Relaxed surfaces of RuY2Mg3 (P4/mmm)

Miller indices refer to the conventional cell with roughly a = 3.4 Å, c = 12.3 Å. A slab's termination, or an adsorbate's site, needn't be the most stable one. Unless it was free, the lattice is the bulk crystal's, which may come from another functional.

A (001) slab (3 Mg, 1 Ru and 2 Y atoms), relaxed in r2SCAN with the first 2 atoms held:
6
Lattice="3.4071 0 0 0 3.4071 0 0 0 25.0127" pbc="T T F"
Y 1.704 1.704 10.955
Mg 0 0 13.478
Y 1.704 1.704 7.675
Ru 0 0 9.246
Mg 1.704 1.704 15.434
Mg 0 0 17.361
